Relaxed surfaces of CsAs3Si21 (P-31m)

Miller indices refer to the conventional cell with roughly a = 6.7 Å, c = 29.6 Å. A slab's termination, or an adsorbate's site, needn't be the most stable one. Unless it was free, the lattice is the bulk crystal's, which may come from another functional.

A (0001) slab (6 As, 2 Cs and 42 Si atoms), relaxed in r2SCAN:
50
Lattice="6.6416 0 0 -3.3208 5.7518 0 0 0 45.491" pbc="T T F"
Cs 3.321 1.917 8.281
As -1.1 1.917 11.169
As 2.21 3.841 11.169
As -1.11 5.746 11.169
Si 0 0 12.166
Si 3.321 1.917 12.185
Si 0 3.835 12.166
Si 0 0 14.505
Si 3.321 1.917 14.519
Si 0 3.835 14.505
Si 1.104 1.917 15.281
Si -2.212 3.837 15.281
Si 1.108 5.749 15.281
Si 1.106 1.917 17.639
Si -2.213 3.835 17.639
Si 1.107 5.751 17.639
Si 2.214 0.001 18.423
Si -1.107 1.917 18.423
Si 2.214 3.834 18.423
Si 2.214 0 20.778
Si -1.107 1.917 20.778
Si 2.214 3.834 20.778
Si 0 0 21.567
Si 3.321 1.917 21.568
Si 0 3.835 21.566
Si 0 0 23.924
Si 3.321 1.917 23.925
Si 0 3.835 23.923
Si 4.428 0 24.713
Si 1.107 1.917 24.713
Si -2.214 3.835 24.713
Si 4.428 -0.001 27.068
Si 1.107 1.918 27.068
Si -2.213 3.835 27.068
Si 2.213 0.001 27.852
Si 5.534 1.916 27.852
Si 2.215 3.834 27.852
Si 2.213 0.002 30.21
Si 5.533 1.915 30.21
Si 2.217 3.834 30.21
Si 0 0 30.986
Si 3.321 1.917 30.986
Si 0 3.835 30.972
Si 0 0 33.325
Si 3.321 1.917 33.325
Si 0 3.835 33.306
As 4.431 0.006 34.322
As 1.11 1.911 34.322
As 4.421 3.834 34.322
Cs 0 3.835 37.21

A (11-22) slab (24 As, 8 Cs and 168 Si atoms), relaxed in r2SCAN with the first 68 atoms held:
200
Lattice="11.5035 0 0 0 29.859 0 0 0 29.3304" pbc="T T F"
Si 5.752 21.878 12.45
Si 1.917 21.878 12.45
Si 9.587 21.878 12.45
Si 0 25.183 12.831
Si 3.835 25.174 12.834
Si 7.669 25.174 12.834
As 0 4.878 12.919
As 3.837 4.879 12.924
As 7.666 4.879 12.924
As 1.914 28.673 13.169
As 5.752 28.674 13.174
As 9.589 28.673 13.169
Si 1.917 8.378 13.259
Si 5.752 8.369 13.261
Si 9.586 8.378 13.259
Si 0 11.674 13.643
Si 3.835 11.674 13.642
Si 7.669 11.674 13.642
Si 1.917 6.1 13.779
Si 5.752 6.086 13.782
Si 9.586 6.1 13.779
Si 1.917 14.982 14.023
Si 5.752 14.982 14.023
Si 9.586 14.982 14.023
Si 0 9.375 14.169
Si 3.836 9.374 14.167
Si 7.667 9.374 14.167
Si 0 18.294 14.403
Si 3.835 18.294 14.403
Si 7.669 18.294 14.403
Si 1.917 12.685 14.547
Si 5.752 12.685 14.548
Si 9.586 12.685 14.547
Cs 1.917 2.216 14.665
Cs 9.586 2.216 14.665
Si 1.917 21.606 14.783
Si 5.752 21.606 14.783
Si 9.586 21.606 14.783
Si 0 15.996 14.927
Si 3.835 15.996 14.927
Si 7.669 15.996 14.927
Si 0 24.916 15.161
Si 3.836 24.917 15.164
Si 7.667 24.917 15.164
Si 1.917 19.309 15.307
Si 5.752 19.309 15.307
Si 9.586 19.309 15.307
Si 5.752 28.205 15.548
Si 1.917 28.191 15.551
Si 9.586 28.191 15.551
Si 0 22.616 15.687
Si 3.835 22.616 15.688
Si 7.669 22.616 15.688
Si 1.917 25.913 16.071
Si 5.752 25.922 16.069
Si 9.586 25.913 16.071
As 1.914 5.618 16.161
As 5.752 5.617 16.157
As 9.589 5.618 16.161
As 0 29.413 16.411
As 3.837 29.412 16.406
As 7.666 29.412 16.406
Si 0 9.108 16.499
Si 3.835 9.117 16.497
Si 7.669 9.117 16.497
Si 1.917 12.413 16.88
Si 5.752 12.413 16.881
Si 9.587 12.413 16.88
Cs 0.02 5.656 6.791
Si 7.661 22.57 8.109
Si 3.834 15.468 8.482
Si 7.667 15.484 8.483
Si 11.502 15.479 8.453
Si 0.124 22.723 8.518
Si 3.69 22.72 8.479
Si 1.92 16.789 8.741
Si 5.744 16.799 8.734
Si 9.587 16.802 8.734
Si 1.906 26.255 8.813
Si 5.744 23.596 8.887
Si 9.575 23.602 8.89
Si 1.92 19.071 9.021
Si 5.742 19.088 9.005
Si 9.589 19.09 9
Si 0.017 20.454 9.25
Si 7.666 20.458 9.231
Si 3.817 20.463 9.256
Si 1.916 23.935 9.499
As 5.76 4.29 9.606
As 1.884 4.318 9.683
As 9.629 4.329 9.684
Si 0 7.686 9.749
Si 5.728 25.665 9.934
Si 9.611 25.667 9.941
As 7.667 27.128 9.909
As 3.921 27.287 9.894
As 11.401 27.311 9.886
Si 5.751 11.114 10.047
Cs 8.167 1.116 10.195
Cs 3.564 1.238 10.4
Si 3.846 5.32 10.538
Si 7.665 5.321 10.54
Si 3.853 7.647 10.528
Si 7.655 7.647 10.525
Si 0.008 5.485 10.577
Si 3.835 14.444 10.674
Si 7.671 14.45 10.672
Si 11.5 14.5 10.659
Si 1.956 11.003 10.834
Si 9.542 11.004 10.799
Si 1.81 8.676 10.889
Si 9.694 8.68 10.884
Si 5.755 8.906 10.886
Si 5.753 17.674 11.138
Si 9.584 17.681 11.136
Si 3.957 12.095 11.237
Si 7.547 12.097 11.235
Si 11.497 12.158 11.224
Si 1.917 17.669 11.152
Si 0.004 20.835 11.581
Si 3.831 20.833 11.588
Si 7.668 20.847 11.563
Si 1.925 15.336 11.698
Si 5.752 15.339 11.693
Si 9.577 15.349 11.701
Si 1.916 24.142 11.871
Si 5.752 24.246 11.893
Si 9.587 24.246 11.897
Si 3.838 18.576 12.127
Si 7.667 18.59 12.12
Si 11.5 18.579 12.127
Si 0.001 27.428 12.296
Si 3.836 27.417 12.312
Si 7.664 27.419 12.34
Si 3.84 6.872 16.991
Si 7.667 6.874 17.019
Si 11.502 6.863 17.034
Si 0.003 15.712 17.204
Si 3.836 15.701 17.21
Si 7.666 15.715 17.204
Si 1.916 10.045 17.433
Si 5.751 10.045 17.438
Si 9.588 10.149 17.459
Si 1.927 18.942 17.63
Si 5.752 18.952 17.638
Si 9.578 18.955 17.633
Si 7.672 13.458 17.742
Si 11.499 13.456 17.749
Si 3.835 13.444 17.767
Si 0.006 22.133 18.106
Si 3.956 22.194 18.096
Si 7.546 22.196 18.093
Si 1.92 16.61 18.194
Si 5.751 16.617 18.192
Si 9.587 16.622 18.178
Si 5.749 25.385 18.444
Si 1.81 25.611 18.446
Si 9.694 25.615 18.441
Si 1.961 23.286 18.532
Si 9.547 23.288 18.497
Si 0.004 19.791 18.671
Si 3.832 19.841 18.658
Si 7.669 19.847 18.656
Si 3.849 26.644 18.806
Si 7.651 26.644 18.802
Si 11.495 28.806 18.753
Si 3.839 28.97 18.79
Si 7.658 28.971 18.792
Cs 7.939 3.194 18.931
Cs 3.337 3.316 19.136
Si 5.752 23.177 19.284
As 0.103 6.98 19.444
As 7.583 7.004 19.436
As 3.836 7.163 19.421
Si 1.892 8.623 19.39
Si 5.775 8.626 19.396
As 1.875 0.103 19.647
As 9.62 0.114 19.647
Si 0 26.605 19.581
As 5.744 0.142 19.724
Si 9.587 10.356 19.831
Si 3.838 13.833 20.099
Si 7.687 13.827 20.074
Si 11.486 13.837 20.081
Si 1.914 15.201 20.33
Si 5.761 15.203 20.325
Si 9.583 15.22 20.309
Si 1.929 10.689 20.441
Si 5.76 10.695 20.443
Si 9.597 8.036 20.517
Si 1.916 17.488 20.597
Si 5.759 17.492 20.596
Si 9.584 17.502 20.59
Si 11.379 11.568 20.812
Si 3.837 18.806 20.847
Si 7.669 18.823 20.849
Si 7.813 11.571 20.851
Si 0.001 18.812 20.877
Si 3.842 11.721 21.221
Cs 11.484 28.634 22.539

A (11-20) slab (24 As, 8 Cs and 168 Si atoms), relaxed in r2SCAN with the first 100 atoms held:
200
Lattice="11.5035 0 0 0 29.111 0 0 0 30.7704" pbc="T T F"
As 1.914 2.984 12.62
As 5.752 2.984 12.615
As 9.589 2.984 12.62
Si 1.917 10.233 12.618
Si 5.752 10.233 12.618
Si 9.586 10.233 12.618
Si 1.917 12.589 12.618
Si 5.752 12.589 12.618
Si 9.586 12.589 12.618
Si 1.917 19.662 12.618
Si 5.752 19.662 12.618
Si 9.587 19.662 12.618
Si 1.916 22.021 12.619
Si 5.752 22.021 12.616
Si 9.588 22.021 12.619
Cs 3.835 0 13.725
Cs 7.669 0 13.725
Si 0 3.97 13.725
Si 3.835 3.984 13.725
Si 7.669 3.984 13.725
Si 0 6.311 13.725
Si 3.835 6.321 13.725
Si 7.669 6.321 13.725
Si 0 13.377 13.725
Si 3.835 13.377 13.725
Si 7.669 13.377 13.725
Si 0 15.734 13.725
Si 3.835 15.734 13.725
Si 7.669 15.734 13.725
Si 0 22.8 13.725
Si 3.835 22.79 13.725
Si 7.669 22.79 13.725
Si 0 25.141 13.725
Si 3.835 25.127 13.725
Si 7.669 25.127 13.725
Si 1.916 7.09 14.831
Si 5.752 7.09 14.833
Si 9.588 7.09 14.831
Si 1.917 9.449 14.832
Si 5.752 9.449 14.832
Si 9.587 9.449 14.832
Si 1.917 16.522 14.832
Si 5.752 16.522 14.832
Si 9.586 16.522 14.832
Si 1.917 18.878 14.832
Si 5.752 18.878 14.832
Si 9.586 18.878 14.832
As 1.914 26.127 14.83
As 5.752 26.127 14.835
As 9.589 26.127 14.83
As 0 2.984 15.935
As 3.837 2.984 15.94
As 7.666 2.984 15.94
Si 0 10.233 15.939
Si 3.834 10.233 15.939
Si 7.669 10.233 15.939
Si 0 12.589 15.939
Si 3.834 12.589 15.939
Si 7.669 12.589 15.939
Si 0 19.662 15.938
Si 3.835 19.662 15.939
Si 7.669 19.662 15.939
Si 0 22.021 15.937
Si 3.836 22.021 15.94
Si 7.667 22.021 15.94
Cs 1.917 0 17.046
Cs 9.586 0 17.046
Si 1.917 3.984 17.046
Si 5.752 3.97 17.046
Si 9.586 3.984 17.046
Si 1.917 6.321 17.046
Si 5.752 6.311 17.046
Si 9.586 6.321 17.046
Si 1.917 13.377 17.046
Si 5.752 13.377 17.046
Si 9.586 13.377 17.046
Si 1.917 15.734 17.046
Si 5.752 15.734 17.046
Si 9.586 15.734 17.046
Si 1.917 22.79 17.046
Si 5.752 22.8 17.046
Si 9.586 22.79 17.046
Si 1.917 25.127 17.046
Si 5.752 25.141 17.046
Si 9.586 25.127 17.046
Si 0 7.09 18.154
Si 3.836 7.09 18.152
Si 7.667 7.09 18.152
Si 0 9.449 18.153
Si 3.835 9.449 18.152
Si 7.669 9.449 18.152
Si 0 16.522 18.152
Si 3.834 16.522 18.153
Si 7.669 16.522 18.153
Si 0 18.878 18.152
Si 3.834 18.878 18.153
Si 7.669 18.878 18.153
As 0 26.127 18.156
As 3.837 26.127 18.151
As 7.666 26.127 18.151
Si 5.752 8.201 8.531
Si 1.927 8.214 8.557
Si 9.577 8.214 8.557
Si 0 9.474 9.008
Si 3.847 9.494 9.026
Si 7.657 9.494 9.026
As 0 3.128 9.367
As 3.835 3.176 9.358
As 7.668 3.176 9.358
Cs 2.344 28.925 9.357
Cs 9.16 28.925 9.357
Si 0 11.673 9.773
Si 3.887 11.701 9.776
Si 7.617 11.701 9.776
Si 5.752 15.603 9.958
Si 0 21.104 10.111
Si 1.912 24.928 10.134
Si 5.752 24.943 10.128
Si 9.591 24.928 10.134
Si 3.838 21.096 10.163
Si 7.665 21.096 10.163
Si 1.932 12.976 10.282
Si 9.572 12.976 10.282
Si 5.752 13.093 10.316
Si 1.92 22.448 10.299
Si 9.583 22.448 10.299
Si 5.752 22.454 10.3
Si 1.913 4.109 10.363
Si 5.752 4.117 10.359
Si 9.591 4.109 10.363
Si 1.912 6.56 10.361
Si 5.752 6.564 10.358
Si 9.592 6.56 10.361
Si 1.959 15.39 10.56
Si 9.544 15.39 10.56
Si 3.95 16.408 11.347
Si 7.553 16.408 11.347
Si 0 16.444 11.361
Si 0 19.003 11.423
Si 3.834 18.963 11.431
Si 7.669 18.963 11.431
As 0 25.813 11.407
As 3.831 25.804 11.416
As 7.673 25.804 11.416
Si 3.833 7.195 11.547
Si 7.671 7.195 11.547
Si 0 9.596 11.469
Si 3.836 9.584 11.476
Si 7.668 9.584 11.476
Si 0 7.203 11.552
Si 1.919 21.916 19.223
Si 5.752 21.908 19.218
Si 9.584 21.916 19.223
Si 1.917 10.148 19.339
Si 5.752 10.107 19.348
Si 9.586 10.148 19.339
Si 1.916 19.527 19.295
Si 5.752 19.515 19.302
Si 9.588 19.527 19.295
As 1.921 3.307 19.354
As 5.752 3.298 19.363
As 9.583 3.307 19.354
Si 1.801 12.703 19.424
Si 5.752 12.667 19.41
Si 9.702 12.703 19.424
Si 3.793 13.721 20.21
Si 7.711 13.721 20.21
Si 0 22.547 20.412
Si 3.84 22.551 20.409
Si 7.664 22.551 20.409
Si 0 24.994 20.412
Si 3.839 25.002 20.407
Si 7.664 25.002 20.407
Si 0 6.657 20.471
Si 3.832 6.663 20.471
Si 7.672 6.663 20.471
Si 0 16.018 20.454
Si 3.82 16.135 20.488
Si 7.684 16.135 20.488
Si 0 4.168 20.642
Si 3.84 4.183 20.637
Si 7.664 4.183 20.637
Si 1.914 8.015 20.607
Si 9.59 8.015 20.607
Si 5.752 8.007 20.66
Si 0 13.508 20.813
Si 1.865 17.41 20.995
Si 5.752 17.438 20.997
Si 9.638 17.41 20.995
Cs 3.408 0.186 21.414
Cs 8.096 0.186 21.414
As 1.916 25.935 21.412
As 9.587 25.935 21.412
As 5.752 25.983 21.403
Si 1.905 19.617 21.744
Si 9.598 19.617 21.744
Si 5.752 19.637 21.763
Si 0 20.91 22.239
Si 3.825 20.897 22.214
Si 7.679 20.897 22.214

A (10-11) slab (24 As, 8 Cs and 168 Si atoms), relaxed in r2SCAN with the first 76 atoms held:
200
Lattice="13.2831 0 0 3.3208 29.6738 0 0 0 27.7187" pbc="T T F"
Si 4.428 7.783 12.005
Si 11.069 7.783 12.005
Si 7.748 17.405 11.952
Si 14.39 17.405 11.952
Si 5.534 18.174 12.104
Si 12.176 18.174 12.104
Cs 6.642 27.816 12.054
Cs 13.283 27.816 12.054
Si 2.214 8.552 12.157
Si 8.855 8.552 12.157
As 5.536 1.068 12.635
As 12.178 1.068 12.635
Si 2.214 10.864 12.614
Si 8.855 10.864 12.614
Si 5.533 20.489 12.561
Si 12.174 20.489 12.561
Si 3.321 21.252 12.712
Si 9.962 21.252 12.712
Si 3.321 2.05 12.826
Si 9.962 2.05 12.826
Si 6.642 11.637 12.766
Si 13.283 11.637 12.766
Si 6.642 13.949 13.223
Si 13.283 13.949 13.223
Si 3.321 23.55 13.166
Si 9.962 23.55 13.166
Si 3.321 4.343 13.279
Si 9.962 4.343 13.279
Si 1.106 5.097 13.43
Si 7.748 5.097 13.43
Si 4.428 14.722 13.376
Si 11.069 14.722 13.376
As 7.752 24.517 13.357
As 14.393 24.517 13.357
Si 4.428 17.033 13.833
Si 11.069 17.033 13.833
Si 1.107 7.412 13.886
Si 7.748 7.412 13.886
Si 5.535 8.181 14.038
Si 12.176 8.181 14.038
Si 2.214 17.803 13.984
Si 8.856 17.803 13.984
Si 8.856 20.117 14.44
Si 15.498 20.117 14.44
As 2.211 0.697 14.513
As 8.852 0.697 14.513
Si 5.535 10.492 14.494
Si 12.176 10.492 14.494
Si 3.321 11.265 14.647
Si 9.962 11.265 14.647
Si 6.642 20.872 14.591
Si 13.283 20.872 14.591
Si 6.642 1.664 14.705
Si 13.283 1.664 14.705
Si 6.642 23.164 15.044
Si 13.283 23.164 15.044
Si 3.321 13.577 15.104
Si 9.962 13.577 15.104
Si 6.642 3.962 15.158
Si 13.283 3.962 15.158
As 4.426 24.146 15.235
As 11.068 24.146 15.235
Si 4.429 4.725 15.309
Si 11.071 4.725 15.309
Si 7.749 14.35 15.257
Si 14.39 14.35 15.257
Si 7.749 16.662 15.713
Si 14.39 16.662 15.713
Si 4.428 7.04 15.767
Si 11.07 7.04 15.767
Cs 6.642 27.072 15.816
Cs 13.283 27.072 15.816
Si 2.214 7.809 15.919
Si 8.856 7.809 15.919
Si 5.535 17.431 15.866
Si 12.176 17.431 15.866
Si 14.209 17.215 8.439
Si 4.073 7.949 8.504
Si 9.919 21.737 8.503
Si 3.352 21.642 8.594
Si 2.431 11.755 8.692
Si 6.636 12.075 8.736
Cs 3.305 27.765 8.729
Si 9.718 9.161 8.781
Si 6.422 18.736 8.794
As 5.6 2.479 8.869
Si 12.51 18.679 8.939
Cs 9.685 28.543 8.947
Si 12.074 20.938 9.014
Si 2.383 9.404 9.09
As 12.052 1.553 9.187
Si 10.226 5.154 9.216
Si 3.07 5.855 9.341
Si 5.441 20.739 9.269
Si 0.766 5.953 9.442
Si 8.727 11.156 9.366
Si 13.694 12.769 9.397
Si 13.185 15.121 9.444
Si 10.826 15.432 9.352
As 14.449 24.877 9.52
Si 4.507 15.333 9.613
As 7.825 25.055 9.585
Si 10.28 2.878 9.686
Si 3.784 3.673 9.673
Si 6.47 14.146 9.81
Si 3.082 23.595 9.814
Si 9.656 23.613 9.826
Si 7.921 8.139 10.031
Si 4.62 17.671 9.992
Si 10.751 17.677 10.032
Si 8.189 5.817 10.086
Si 14.002 8.188 10.099
Si 2.281 18.337 10.097
Si 5.569 8.78 10.175
Si 11.804 9.12 10.202
Si 8.553 18.675 10.15
As 2.349 1.853 10.624
Si 15.574 20.739 10.587
Si 8.933 20.998 10.62
Si 5.579 11.147 10.669
Si 12.18 11.413 10.701
As 8.764 1.426 10.769
Si 13.366 21.532 10.837
Si 3.355 11.98 10.862
Si 6.723 21.69 10.91
Si 6.598 2.464 10.965
Si 13.281 2.485 10.972
Si 10.007 12.172 10.968
Si 13.289 4.795 11.347
Si 3.324 14.291 11.331
Si 10.014 14.454 11.312
Si 13.345 23.816 11.28
Si 6.669 23.955 11.284
Si 6.645 4.718 11.429
As 4.403 24.828 11.401
As 11.087 24.752 11.384
Si 4.394 5.402 11.497
Si 11.026 5.475 11.48
Si 7.787 15.107 11.473
Si 14.381 15.078 11.511
As 12.14 0.395 16.409
Si 2.2 10.084 16.42
Si 8.854 10.134 16.426
Si 12.257 19.737 16.42
Si 5.58 19.763 16.415
As 5.537 0.437 16.484
Si 9.969 20.345 16.523
Si 3.334 20.5 16.456
Si 3.239 1.236 16.629
Si 9.981 1.468 16.602
Si 13.233 10.69 16.596
Si 6.633 10.988 16.587
Si 13.279 13.007 16.925
Si 10 22.706 16.914
Si 3.373 22.774 16.91
Si 3.29 3.509 16.974
Si 1.174 4.391 17.148
Si 6.692 13.355 17.096
Si 11.19 13.933 17.067
As 7.778 23.641 17.133
As 14.461 23.777 17.104
Si 10.03 3.794 17.164
Si 4.385 13.985 17.216
Si 7.693 4.309 17.272
Si 7.299 6.635 17.289
Si 4.11 16.288 17.322
Si 1.393 6.623 17.736
Si 11.447 16.157 17.676
Si 8.546 18.895 17.82
Si 15.086 19.411 17.819
Si 12.247 7.059 17.911
Si 11.687 9.43 17.928
Si 9.041 16.558 17.856
Si 1.976 17.094 17.895
Si 5.256 7.579 17.951
Si 6.841 1.705 18.063
Si 3.548 11.043 18.061
Si 6.361 21.987 18.13
Si 12.936 22.301 18.165
As 2.139 0.105 18.313
As 8.782 0.462 18.341
Si 9.614 12.823 18.326
Si 12.846 3.285 18.37
Si 5.532 9.92 18.365
Si 14.548 14.044 18.516
Si 13.152 0.9 18.585
Si 4.503 4.554 18.61
Si 9.648 10.421 18.659
Si 6.507 19.727 18.65
Si 13.051 20.057 18.692
Si 8.007 14.406 18.834
As 11.123 23.545 18.784
Si 11.275 4.889 18.924
As 4.527 23.179 18.876
Cs 9.9 27.141 19.017
Si 3.474 6.524 19.196
Si 3.336 13.101 19.165
Si 13.514 16.018 19.156
Cs 3.393 26.894 19.242
Si 6.58 3.629 19.334

A (11-21) slab (24 As, 8 Cs and 168 Si atoms), relaxed in r2SCAN with the first 82 atoms held:
200
Lattice="11.5035 0 0 -5.7518 29.2998 0 0 0 29.3104" pbc="T T F"
Si 0 16.917 12.233
Si 3.834 16.917 12.233
Si 7.669 16.917 12.233
Si 5.752 6.647 12.29
Si 1.917 6.656 12.289
Si 9.586 6.656 12.289
Si 1.917 4.335 12.554
Si 5.752 4.32 12.556
Si 9.586 4.335 12.554
Si -1.916 22.507 12.71
Si 1.916 22.507 12.71
Si 5.752 22.506 12.707
Cs 1.917 0.376 13.006
Cs 9.586 0.376 13.006
Si 0 9.89 13.035
Si 3.835 9.89 13.034
Si 7.669 9.89 13.034
Si -1.917 20.163 12.977
Si 1.917 20.163 12.977
Si 5.752 20.163 12.976
Si 0 7.546 13.304
Si 3.836 7.546 13.301
Si 7.667 7.546 13.301
Si -3.835 25.718 13.457
Si 0 25.732 13.455
Si 3.835 25.718 13.457
Si -3.835 23.396 13.722
Si 0 23.405 13.721
Si 3.835 23.396 13.722
Si -1.917 13.135 13.778
Si 1.917 13.135 13.778
Si 5.752 13.135 13.778
Si -1.917 10.794 14.045
Si 1.917 10.794 14.045
Si 5.752 10.794 14.045
As -1.914 26.837 14.442
As 1.914 26.837 14.442
As 5.752 26.837 14.447
Si 0 16.385 14.522
Si 3.835 16.385 14.522
Si 7.669 16.385 14.522
Si 0 14.044 14.789
Si 3.835 14.044 14.789
Si 7.669 14.044 14.789
As 1.914 3.592 14.869
As 5.752 3.591 14.864
As 9.589 3.592 14.869
Si -1.917 19.635 15.265
Si 1.917 19.635 15.265
Si 5.752 19.634 15.265
Si -1.917 17.294 15.532
Si 1.917 17.294 15.532
Si 5.752 17.294 15.532
Si 0 7.023 15.59
Si 3.835 7.033 15.589
Si 7.669 7.033 15.589
Si 0 4.697 15.855
Si 3.835 4.711 15.853
Si 7.669 4.711 15.853
Si -3.836 22.883 16.009
Si 0 22.883 16.007
Si 3.836 22.883 16.009
Cs 3.835 0.753 16.305
Cs 7.669 0.753 16.305
Si -1.917 10.266 16.334
Si 1.917 10.266 16.334
Si 5.752 10.266 16.334
Si -3.835 20.539 16.276
Si 0 20.539 16.276
Si 3.835 20.539 16.276
Si 1.916 7.922 16.6
Si 5.752 7.922 16.603
Si 9.588 7.922 16.6
Si -1.917 26.094 16.756
Si 1.917 26.094 16.756
Si 5.752 26.109 16.755
Si -1.917 23.773 17.021
Si 1.917 23.773 17.021
Si 5.752 23.782 17.02
Si 0 13.512 17.078
Si 3.834 13.512 17.078
Si 7.669 13.512 17.078
As 5.752 2.851 8.322
Si 0 14.29 8.311
Si 3.851 14.287 8.334
Si 7.653 14.287 8.334
As 1.895 2.843 8.42
As 9.609 2.843 8.42
Cs -2.303 28.852 8.601
Cs 2.303 28.852 8.601
Si 0 6.256 8.663
Si -1.928 15.566 8.701
Si 1.928 15.566 8.701
Si 5.752 15.615 8.722
Si -3.72 21.565 9.026
Si 3.72 21.565 9.026
Si -1.969 17.814 9.226
Si 1.969 17.814 9.226
Si 5.752 17.875 9.233
Si 3.84 3.781 9.346
Si 7.663 3.781 9.346
Si 0 3.98 9.299
Si 5.752 9.688 9.4
Si 0 19.093 9.533
Si 3.845 6.125 9.558
Si 7.659 6.125 9.558
Si 3.828 19.226 9.641
Si 7.675 19.226 9.641
Si 5.752 22.34 9.83
Si 1.792 7.148 9.935
Si 9.711 7.148 9.935
Si 0 21.417 9.911
Si -1.867 25.014 9.893
Si 1.867 25.014 9.893
Si 5.752 7.381 9.977
Si 1.958 9.477 10.144
Si 9.545 9.477 10.144
Si -1.996 22.607 10.333
Si 1.996 22.607 10.333
Si 0 13.015 10.374
Si 3.832 12.972 10.378
Si 7.672 12.972 10.378
Si 0 10.603 10.671
Si 3.949 10.553 10.673
Si 7.555 10.553 10.673
Si 5.752 24.367 10.935
As -3.88 25.913 11.06
As 3.88 25.913 11.06
As 0 26.11 11.08
Si -1.92 16.125 11.167
Si 1.92 16.125 11.167
Si 5.752 16.119 11.173
Si -1.923 13.747 11.509
Si 1.923 13.747 11.509
Si 5.752 13.739 11.5
As 0 3.223 11.61
As 3.845 3.167 11.684
As 7.659 3.167 11.684
Si 3.831 19.222 11.994
Si 7.673 19.222 11.994
Si 0 19.28 11.96
Si 3.831 11.207 17.316
Si 7.673 11.207 17.316
Si 0 11.149 17.35
As -3.845 27.262 17.627
As 3.845 27.262 17.627
As 0 27.206 17.7
Si -1.923 16.682 17.801
Si 1.923 16.682 17.801
Si 5.752 16.69 17.81
Si -1.92 14.303 18.143
Si 1.92 14.303 18.143
Si 5.752 14.31 18.137
As 0 4.319 18.23
As 3.88 4.516 18.25
As 7.624 4.516 18.25
Si 5.752 6.062 18.375
Si 0 19.826 18.64
Si 3.949 19.876 18.637
Si 7.555 19.876 18.637
Si 0 17.414 18.936
Si 3.832 17.457 18.932
Si 7.672 17.457 18.932
Si 1.996 7.822 18.977
Si 9.508 7.822 18.977
Si -1.958 20.952 19.166
Si 1.958 20.952 19.166
Si 5.752 23.048 19.334
Si 1.867 5.415 19.417
Si 9.637 5.415 19.417
Si 0 9.012 19.399
Si -1.792 23.281 19.376
Si 1.792 23.281 19.376
Si 5.752 8.089 19.48
Si 3.828 11.203 19.67
Si 7.675 11.203 19.67
Si 0 11.336 19.777
Si -3.845 24.304 19.752
Si 3.845 24.304 19.752
Si 5.752 20.741 19.91
Si 0 26.449 20.011
Si -3.84 26.648 19.965
Si 3.84 26.648 19.965
Si -1.969 12.615 20.085
Si 1.969 12.615 20.085
Si 5.752 12.554 20.078
Si 3.72 8.864 20.285
Si 7.784 8.864 20.285
Si 5.752 14.814 20.588
Si -1.928 14.863 20.609
Si 1.928 14.863 20.609
Si 0 24.173 20.647
Cs 2.303 1.577 20.71
Cs 9.2 1.577 20.71
As -1.895 27.586 20.89
As 1.895 27.586 20.89
Si 0 16.139 21
Si 3.851 16.142 20.977
Si 7.653 16.142 20.977
As 5.752 27.578 20.988
